Relaxed structures from a DFT study of Ta on Ir's site at the 1/2⟨110⟩ 60° dislocation in Ir (Fm-3m)

They can include metastable forms and reference structures, such as a clean host or a free molecule. Learned potentials proposed many of the starting structures, and made any amorphous part.

The defect in the dipole's cell (Ir629Ta), relaxed in PBEsol with the first 417 atoms held:
630
Lattice="41.2196 0 -0.6772 1.2199 26.5685 0.7014 0 0 8.1259" pbc="T T T"
Ir 34.02 0.874 -0.262
Ir 29.19 1.041 -0.292
Ir 24.336 1.26 -0.314
Ir 38.848 0.854 -0.192
Ir 35.643 3.057 -0.193
Ir 30.854 3.17 -0.224
Ir 26.027 3.374 -0.24
Ir 32.51 5.323 -0.163
Ir 27.737 5.492 -0.171
Ir 22.82 5.698 -0.175
Ir 40.429 3.069 -0.131
Ir 37.247 5.254 -0.142
Ir 24.94 7.872 -0.109
Ir 20.484 8.04 -0.073
Ir 26.536 10.019 -0.053
Ir 16.011 7.983 0.024
Ir 21.998 10.23 -0.01
Ir 23.564 12.403 0.025
Ir 17.475 10.246 0.074
Ir 19.005 12.484 0.07
Ir 15.953 14.682 0.139
Ir 20.551 14.695 0.09
Ir 22.118 16.889 0.12
Ir 12.946 10.178 0.213
Ir 14.444 12.432 0.158
Ir 11.351 14.57 0.23
Ir 23.715 19.074 0.159
Ir 25.382 21.24 0.206
Ir 11.497 7.925 0.259
Ir 9.859 12.287 0.304
Ir 27.056 23.379 0.269
Ir 28.732 25.497 0.338
Ir 23.893 25.694 0.313
Ir 8.376 9.992 0.387
Ir 5.27 12.09 0.448
Ir 6.76 14.384 0.36
Ir 2.274 7.549 0.544
Ir 6.922 7.704 0.468
Ir 3.773 9.811 0.503
Ir 2.463 0.949 0.604
Ir 3.997 3.19 0.607
Ir 0.762 5.301 0.563
Ir 5.506 5.436 0.586
Ir 7.292 1.122 0.678
Ir 8.803 3.365 0.669
Ir 10.305 5.602 0.677
Ir 12.145 1.304 0.775
Ir 17.028 1.386 0.948
Ir 13.699 3.519 0.879
Ir 21.9 1.357 1.022
Ir 18.641 3.585 1.041
Ir 36.431 0.846 1.119
Ir 31.609 0.943 1.074
Ir 26.766 1.15 1.052
Ir 33.252 3.097 1.143
Ir 28.447 3.265 1.122
Ir 23.597 3.489 1.104
Ir 15.245 5.711 1.092
Ir 38.034 3.048 1.187
Ir 34.88 5.274 1.2
Ir 39.614 5.263 1.228
Ir 30.131 5.398 1.186
Ir 25.317 5.599 1.183
Ir 20.22 5.746 1.175
Ir 27.206 7.746 1.238
Ir 18.258 8.008 1.315
Ir 22.705 7.995 1.259
Ir 24.265 10.141 1.319
Ir 2.131 25.277 1.271
Ir 19.733 10.259 1.379
Ir 21.284 12.469 1.398
Ir 22.851 14.649 1.43
Ir 5.482 23.209 1.39
Ir 6.988 25.452 1.382
Ir 13.752 7.978 1.495
Ir 15.216 10.219 1.49
Ir 16.726 12.467 1.462
Ir 13.652 14.636 1.533
Ir 18.251 14.704 1.465
Ir 24.428 16.827 1.468
Ir 15.171 16.891 1.512
Ir 19.802 16.921 1.481
Ir 12.038 19.034 1.535
Ir 16.707 19.131 1.51
Ir 21.382 19.122 1.511
Ir 8.789 21.141 1.481
Ir 13.537 21.285 1.504
Ir 18.272 21.353 1.531
Ir 10.291 23.387 1.456
Ir 15.081 23.522 1.514
Ir 11.82 25.629 1.454
Ir 12.154 12.372 1.579
Ir 9.054 14.484 1.645
Ir 10.546 16.768 1.584
Ir 7.398 18.868 1.626
Ir 23.007 21.306 1.554
Ir 24.653 23.467 1.613
Ir 19.867 23.557 1.579
Ir 16.652 25.742 1.564
Ir 21.483 25.749 1.647
Ir 9.222 7.81 1.74
Ir 10.664 10.097 1.656
Ir 7.565 12.187 1.735
Ir 5.95 16.577 1.71
Ir 26.309 25.604 1.682
Ir 6.079 9.893 1.807
Ir 0.049 0.886 1.904
Ir 1.602 3.119 1.934
Ir 3.131 5.362 1.928
Ir 4.603 7.618 1.871
Ir 4.875 1.031 1.997
Ir 6.399 3.274 1.99
Ir 7.892 5.521 1.958
Ir 9.719 1.218 2.072
Ir 11.224 3.461 2.081
Ir 14.583 1.353 2.225
Ir 19.468 1.397 2.347
Ir 16.165 3.555 2.34
Ir 12.782 5.647 2.277
Ir 34.02 0.874 2.447
Ir 29.19 1.041 2.416
Ir 24.336 1.26 2.395
Ir 21.138 3.581 2.435
Ir 38.848 0.854 2.517
Ir 35.643 3.057 2.515
Ir 30.854 3.17 2.485
Ir 26.027 3.374 2.469
Ir 32.51 5.323 2.546
Ir 27.737 5.492 2.538
Ir 17.706 5.741 2.507
Ir 22.82 5.698 2.534
Ir 40.429 3.069 2.577
Ir 37.247 5.254 2.567
Ir 24.94 7.872 2.6
Ir 20.484 8.04 2.636
Ir 16.011 7.983 2.732
Ir 26.536 10.019 2.656
Ir 21.998 10.23 2.698
Ir 23.564 12.403 2.733
Ir 4.559 25.355 2.693
Ir 17.475 10.246 2.783
Ir 19.005 12.484 2.778
Ir 15.953 14.682 2.848
Ir 20.551 14.695 2.799
Ir 17.486 16.921 2.847
Ir 22.118 16.889 2.828
Ir 6.395 21.055 2.807
Ir 11.166 21.22 2.848
Ir 7.888 23.301 2.78
Ir 12.688 23.464 2.837
Ir 9.407 25.544 2.772
Ir 12.946 10.178 2.922
Ir 14.444 12.432 2.867
Ir 11.351 14.57 2.938
Ir 12.857 16.839 2.896
Ir 9.711 18.96 2.923
Ir 14.371 19.093 2.871
Ir 19.045 19.142 2.863
Ir 23.715 19.074 2.867
Ir 25.382 21.24 2.915
Ir 15.905 21.333 2.87
Ir 20.639 21.343 2.898
Ir 17.475 23.554 2.904
Ir 14.233 25.7 2.857
Ir 11.497 7.925 2.968
Ir 9.859 12.287 3.013
Ir 8.244 16.68 2.993
Ir 27.056 23.379 2.977
Ir 22.258 23.529 2.953
Ir 28.732 25.497 3.046
Ir 23.893 25.694 3.022
Ir 19.07 25.762 2.969
Ir 8.376 9.992 3.096
Ir 6.76 14.384 3.069
Ir 6.922 7.704 3.177
Ir 3.773 9.811 3.212
Ir 5.27 12.09 3.156
Ir 2.463 0.949 3.312
Ir 3.997 3.19 3.316
Ir 0.762 5.301 3.272
Ir 5.506 5.436 3.295
Ir 2.274 7.549 3.253
Ir 7.292 1.122 3.386
Ir 8.803 3.365 3.377
Ir 10.305 5.602 3.386
Ir 12.145 1.304 3.484
Ir 13.699 3.519 3.587
Ir 17.028 1.386 3.657
Ir 21.9 1.357 3.731
Ir 18.641 3.585 3.749
Ir 36.431 0.846 3.828
Ir 31.609 0.943 3.783
Ir 26.766 1.15 3.761
Ir 28.447 3.265 3.831
Ir 23.597 3.489 3.813
Ir 15.245 5.711 3.801
Ir 38.034 3.048 3.895
Ir 33.252 3.097 3.852
Ir 34.88 5.274 3.908
Ir 39.614 5.263 3.937
Ir 30.131 5.398 3.894
Ir 25.317 5.599 3.892
Ir 20.22 5.746 3.883
Ir 27.206 7.746 3.947
Ir 18.258 8.008 4.023
Ir 22.705 7.995 3.968
Ir 24.265 10.141 4.028
Ir 2.131 25.277 3.98
Ir 19.733 10.259 4.088
Ir 21.284 12.469 4.106
Ir 22.851 14.649 4.139
Ir 5.482 23.209 4.098
Ir 6.988 25.452 4.091
Ir 13.752 7.978 4.203
Ir 15.216 10.219 4.199
Ir 16.726 12.467 4.17
Ir 13.652 14.636 4.241
Ir 18.251 14.704 4.174
Ir 24.428 16.827 4.177
Ir 15.171 16.891 4.221
Ir 19.802 16.921 4.19
Ir 12.038 19.034 4.244
Ir 16.707 19.132 4.218
Ir 21.382 19.122 4.219
Ir 8.789 21.141 4.19
Ir 13.537 21.285 4.213
Ir 18.272 21.353 4.239
Ir 10.291 23.387 4.164
Ir 15.081 23.522 4.222
Ir 11.82 25.629 4.163
Ir 12.154 12.372 4.288
Ir 10.546 16.768 4.292
Ir 7.398 18.868 4.335
Ir 23.007 21.306 4.263
Ir 24.653 23.467 4.322
Ir 19.867 23.557 4.287
Ir 16.652 25.742 4.273
Ir 9.222 7.81 4.449
Ir 10.664 10.097 4.365
Ir 7.565 12.187 4.444
Ir 9.054 14.484 4.353
Ir 5.95 16.577 4.419
Ir 26.309 25.604 4.39
Ir 21.483 25.749 4.355
Ir 6.079 9.893 4.516
Ir 0.049 0.886 4.613
Ir 1.602 3.119 4.642
Ir 3.131 5.362 4.637
Ir 4.603 7.618 4.579
Ir 4.875 1.031 4.705
Ir 6.399 3.274 4.699
Ir 7.892 5.521 4.667
Ir 9.719 1.218 4.78
Ir 11.224 3.461 4.79
Ir 14.583 1.353 4.933
Ir 16.165 3.555 5.048
Ir 12.782 5.647 4.985
Ir 29.19 1.041 5.125
Ir 24.336 1.26 5.103
Ir 19.468 1.397 5.056
Ir 21.138 3.581 5.144
Ir 34.02 0.874 5.156
Ir 38.848 0.854 5.226
Ir 35.643 3.057 5.224
Ir 30.854 3.17 5.194
Ir 26.027 3.374 5.178
Ir 27.737 5.492 5.246
Ir 17.706 5.741 5.216
Ir 22.82 5.698 5.243
Ir 40.429 3.069 5.286
Ir 32.51 5.323 5.254
Ir 37.247 5.254 5.275
Ir 24.94 7.872 5.308
Ir 20.484 8.04 5.344
Ir 16.011 7.983 5.441
Ir 26.536 10.019 5.365
Ir 21.998 10.23 5.407
Ir 23.564 12.403 5.442
Ir 4.559 25.355 5.402
Ir 17.475 10.246 5.492
Ir 19.005 12.484 5.487
Ir 20.551 14.695 5.508
Ir 22.118 16.889 5.537
Ir 6.395 21.055 5.516
Ir 7.888 23.301 5.489
Ir 12.688 23.464 5.546
Ir 9.407 25.544 5.481
Ir 12.946 10.178 5.63
Ir 14.444 12.432 5.576
Ir 11.351 14.57 5.647
Ir 15.953 14.682 5.556
Ir 12.857 16.839 5.605
Ir 17.486 16.921 5.556
Ir 9.711 18.96 5.631
Ir 14.371 19.093 5.58
Ir 19.045 19.142 5.572
Ir 23.715 19.074 5.576
Ir 11.166 21.22 5.557
Ir 25.382 21.24 5.623
Ir 15.905 21.333 5.579
Ir 20.639 21.343 5.607
Ir 17.475 23.554 5.613
Ir 14.233 25.7 5.565
Ir 11.497 7.925 5.676
Ir 9.859 12.287 5.722
Ir 8.244 16.68 5.702
Ir 27.056 23.379 5.686
Ir 22.258 23.529 5.662
Ir 23.893 25.694 5.73
Ir 19.07 25.762 5.678
Ir 8.376 9.992 5.804
Ir 6.76 14.384 5.778
Ir 28.732 25.497 5.755
Ir 6.922 7.704 5.885
Ir 3.773 9.811 5.921
Ir 5.27 12.09 5.865
Ir 2.463 0.949 6.021
Ir 3.997 3.19 6.024
Ir 0.762 5.301 5.981
Ir 5.506 5.436 6.003
Ir 2.274 7.549 5.961
Ir 7.292 1.122 6.095
Ir 8.803 3.365 6.086
Ir 10.305 5.602 6.094
Ir 12.145 1.304 6.192
Ir 13.699 3.519 6.296
Ir 17.028 1.386 6.366
Ir 21.9 1.357 6.439
Ir 36.431 0.846 6.537
Ir 31.609 0.943 6.492
Ir 26.766 1.15 6.47
Ir 28.447 3.265 6.539
Ir 23.597 3.489 6.521
Ir 18.641 3.585 6.458
Ir 15.245 5.711 6.509
Ir 38.034 3.048 6.604
Ir 33.252 3.097 6.561
Ir 34.88 5.274 6.617
Ir 39.614 5.263 6.645
Ir 30.131 5.398 6.603
Ir 25.317 5.599 6.6
Ir 20.22 5.746 6.592
Ir 27.206 7.746 6.655
Ir 18.258 8.008 6.732
Ir 22.705 7.995 6.677
Ir 24.265 10.141 6.737
Ir 2.131 25.277 6.689
Ir 19.733 10.259 6.796
Ir 21.284 12.469 6.815
Ir 22.851 14.649 6.848
Ir 5.482 23.209 6.807
Ir 6.988 25.452 6.799
Ir 13.752 7.978 6.912
Ir 15.216 10.219 6.908
Ir 16.726 12.467 6.879
Ir 18.251 14.704 6.882
Ir 24.428 16.827 6.886
Ir 15.171 16.891 6.929
Ir 19.802 16.921 6.899
Ir 16.707 19.132 6.927
Ir 21.382 19.122 6.928
Ir 8.789 21.141 6.899
Ir 13.537 21.285 6.922
Ir 18.272 21.353 6.948
Ir 10.291 23.387 6.873
Ir 15.081 23.522 6.931
Ir 11.82 25.629 6.871
Ir 12.154 12.372 6.997
Ir 13.652 14.636 6.95
Ir 10.546 16.768 7.001
Ir 7.398 18.868 7.043
Ir 12.038 19.034 6.952
Ir 23.007 21.306 6.971
Ir 24.653 23.467 7.03
Ir 19.867 23.557 6.996
Ir 16.652 25.742 6.982
Ir 10.664 10.097 7.074
Ir 9.054 14.484 7.062
Ir 5.95 16.577 7.128
Ir 26.309 25.604 7.099
Ir 21.483 25.749 7.064
Ir 9.222 7.81 7.158
Ir 6.079 9.893 7.224
Ir 7.565 12.187 7.153
Ir 0.049 0.886 7.322
Ir 3.131 5.362 7.346
Ir 4.603 7.618 7.288
Ir 4.875 1.031 7.414
Ir 1.602 3.119 7.351
Ir 6.399 3.274 7.407
Ir 7.892 5.521 7.376
Ir 9.719 1.218 7.489
Ir 11.224 3.461 7.498
Ir 14.583 1.353 7.642
Ir 12.782 5.647 7.694
Ir 19.468 1.397 7.765
Ir 16.165 3.555 7.757
Ir 21.138 3.581 7.852
Ir 17.706 5.741 7.925
Ir 4.559 25.355 8.11
Ir 6.395 21.055 8.225
Ir 7.888 23.301 8.198
Ir 9.407 25.544 8.19
Ir 12.857 16.839 8.313
Ir 17.486 16.921 8.265
Ir 9.711 18.96 8.34
Ir 14.371 19.093 8.289
Ir 19.045 19.142 8.28
Ir 11.166 21.22 8.266
Ir 15.905 21.333 8.287
Ir 20.639 21.343 8.316
Ir 12.688 23.464 8.254
Ir 17.475 23.554 8.321
Ir 14.233 25.7 8.274
Ir 8.244 16.68 8.411
Ir 22.258 23.529 8.371
Ir 19.07 25.762 8.387
Ir 34.148 7.5 -0.119
Ir 38.822 7.467 -0.115
Ir 29.503 7.642 -0.119
Ir 35.734 9.698 -0.085
Ir 40.366 9.703 -0.111
Ir 31.114 9.809 -0.073
Ir 37.291 11.906 -0.065
Ir 38.822 14.137 -0.054
Ir 40.344 16.381 -0.075
Ir 41.806 18.629 -0.053
Ir 32.682 11.962 -0.034
Ir 28.116 12.179 -0.007
Ir 34.261 14.156 0.002
Ir 29.705 14.346 0.036
Ta 35.821 16.385 0.031
Ir 25.144 14.57 0.064
Ir 31.276 16.504 0.082
Ir 26.723 16.739 0.107
Ir 32.844 18.644 0.141
Ir 37.33 18.599 0.096
Ir 28.334 18.902 0.158
Ir 35.238 20.88 0.219
Ir 30.181 21.046 0.21
Ir 40.24 20.883 0.267
Ir 36.838 23.023 0.34
Ir 31.901 23.154 0.285
Ir 3.665 16.477 0.446
Ir 38.467 25.217 0.427
Ir 33.596 25.281 0.364
Ir 2.171 14.211 0.516
Ir 41.781 23.074 0.462
Ir 0.67 11.953 0.553
Ir 36.483 7.469 1.238
Ir 41.159 7.496 1.235
Ir 31.818 7.556 1.234
Ir 33.421 9.734 1.277
Ir 38.051 9.68 1.257
Ir 28.817 9.902 1.289
Ir 34.993 11.928 1.308
Ir 39.587 11.918 1.266
Ir 30.397 12.07 1.335
Ir 36.543 14.132 1.33
Ir 41.101 14.164 1.257
Ir 38.09 16.359 1.34
Ir 3.973 20.986 1.343
Ir 25.84 12.298 1.362
Ir 31.98 14.235 1.375
Ir 27.427 14.463 1.405
Ir 33.545 16.401 1.41
Ir 29.004 16.628 1.45
Ir 39.555 18.618 1.405
Ir 35.06 18.585 1.473
Ir 30.606 18.779 1.507
Ir 26.033 19 1.513
Ir 32.656 20.934 1.567
Ir 37.777 20.864 1.586
Ir 27.772 21.152 1.564
Ir 29.474 23.273 1.631
Ir 39.321 23.043 1.738
Ir 34.346 23.052 1.657
Ir 36.028 25.222 1.743
Ir 31.162 25.384 1.703
Ir 4.466 14.287 1.794
Ir 40.911 25.243 1.844
Ir 1.461 9.747 1.895
Ir 2.971 12.011 1.86
Ir 1.39 16.411 1.884
Ir 2.84 18.654 1.853
Ir 1.481 20.938 2.418
Ir 34.148 7.498 2.59
Ir 38.821 7.47 2.595
Ir 29.502 7.64 2.589
Ir 35.733 9.691 2.623
Ir 40.367 9.702 2.597
Ir 31.113 9.808 2.636
Ir 40.359 16.38 2.644
Ir 37.297 11.884 2.652
Ir 32.693 11.983 2.674
Ir 28.115 12.179 2.702
Ir 38.819 14.135 2.662
Ir 34.264 14.161 2.713
Ir 29.704 14.344 2.744
Ir 35.82 16.356 2.718
Ir 41.81 18.633 2.657
Ir 3.047 23.115 2.666
Ir 25.144 14.57 2.772
Ir 31.26 16.51 2.803
Ir 26.724 16.739 2.818
Ir 37.295 18.59 2.798
Ir 32.844 18.642 2.855
Ir 28.33 18.902 2.866
Ir 35.261 20.899 2.939
Ir 30.182 21.047 2.919
Ir 40.239 20.881 2.978
Ir 31.901 23.154 2.994
Ir 5.107 18.754 3.08
Ir 36.85 23.037 3.051
Ir 38.469 25.22 3.134
Ir 33.595 25.281 3.073
Ir 2.173 14.21 3.224
Ir 3.664 16.476 3.157
Ir 41.779 23.074 3.17
Ir 0.671 11.952 3.26
Ir 36.483 7.467 3.947
Ir 41.16 7.496 3.943
Ir 31.818 7.557 3.943
Ir 33.421 9.736 3.984
Ir 38.051 9.683 3.967
Ir 28.818 9.903 3.998
Ir 34.994 11.929 4.017
Ir 39.594 11.915 3.974
Ir 30.399 12.071 4.042
Ir 36.542 14.133 4.048
Ir 41.105 14.154 3.963
Ir 25.839 12.299 4.071
Ir 31.983 14.24 4.084
Ir 27.426 14.464 4.114
Ir 33.554 16.404 4.119
Ir 38.076 16.36 4.051
Ir 39.543 18.614 4.108
Ir 3.972 20.985 4.052
Ir 29.007 16.628 4.161
Ir 35.071 18.582 4.18
Ir 30.603 18.785 4.215
Ir 26.032 19.002 4.223
Ir 32.667 20.94 4.275
Ir 37.771 20.866 4.291
Ir 27.771 21.153 4.273
Ir 29.473 23.272 4.34
Ir 39.321 23.046 4.446
Ir 34.353 23.054 4.365
Ir 31.16 25.385 4.412
Ir 4.466 14.286 4.503
Ir 36.028 25.224 4.452
Ir 1.461 9.747 4.604
Ir 2.972 12.01 4.569
Ir 1.387 16.41 4.595
Ir 2.843 18.653 4.561
Ir 40.91 25.243 4.553
Ir 1.478 20.937 5.125
Ir 34.148 7.498 5.299
Ir 38.821 7.47 5.3
Ir 29.502 7.64 5.297
Ir 35.733 9.691 5.332
Ir 40.367 9.702 5.307
Ir 31.114 9.808 5.344
Ir 37.298 11.883 5.341
Ir 40.36 16.378 5.327
Ir 32.693 11.984 5.387
Ir 28.115 12.179 5.41
Ir 38.821 14.136 5.362
Ir 34.263 14.163 5.421
Ir 41.806 18.634 5.364
Ir 3.047 23.115 5.374
Ir 29.703 14.343 5.453
Ir 25.143 14.57 5.482
Ir 35.815 16.364 5.466
Ir 31.262 16.506 5.489
Ir 26.724 16.739 5.523
Ir 32.845 18.638 5.547
Ir 37.293 18.597 5.517
Ir 28.331 18.902 5.576
Ir 35.261 20.9 5.628
Ir 30.183 21.047 5.628
Ir 40.239 20.885 5.685
Ir 31.902 23.154 5.702
Ir 5.107 18.754 5.789
Ir 36.846 23.04 5.757
Ir 38.467 25.219 5.845
Ir 33.595 25.281 5.781
Ir 2.173 14.21 5.934
Ir 3.664 16.476 5.861
Ir 41.781 23.074 5.879
Ir 0.671 11.951 5.972
Ir 36.483 7.469 6.656
Ir 41.158 7.496 6.652
Ir 31.818 7.556 6.651
Ir 33.421 9.735 6.691
Ir 38.051 9.68 6.679
Ir 28.817 9.902 6.706
Ir 34.993 11.929 6.726
Ir 39.587 11.918 6.683
Ir 30.397 12.07 6.75
Ir 41.1 14.164 6.672
Ir 25.84 12.298 6.78
Ir 36.543 14.13 6.752
Ir 31.98 14.235 6.794
Ir 27.427 14.463 6.823
Ir 33.542 16.402 6.835
Ir 38.082 16.366 6.758
Ir 39.552 18.621 6.812
Ir 3.973 20.985 6.76
Ir 29.004 16.629 6.871
Ir 35.057 18.595 6.902
Ir 30.608 18.779 6.921
Ir 26.033 19 6.931
Ir 32.658 20.934 6.981
Ir 37.771 20.872 6.992
Ir 27.772 21.152 6.981
Ir 29.474 23.273 7.048
Ir 34.347 23.053 7.076
Ir 31.162 25.384 7.12
Ir 4.465 14.287 7.212
Ir 39.321 23.045 7.156
Ir 36.028 25.222 7.162
Ir 1.461 9.747 7.312
Ir 2.972 12.011 7.278
Ir 1.389 16.412 7.305
Ir 2.841 18.653 7.269
Ir 40.91 25.243 7.261
Ir 1.479 20.936 7.835
Ir 3.047 23.114 8.083
Ir 5.106 18.754 8.497
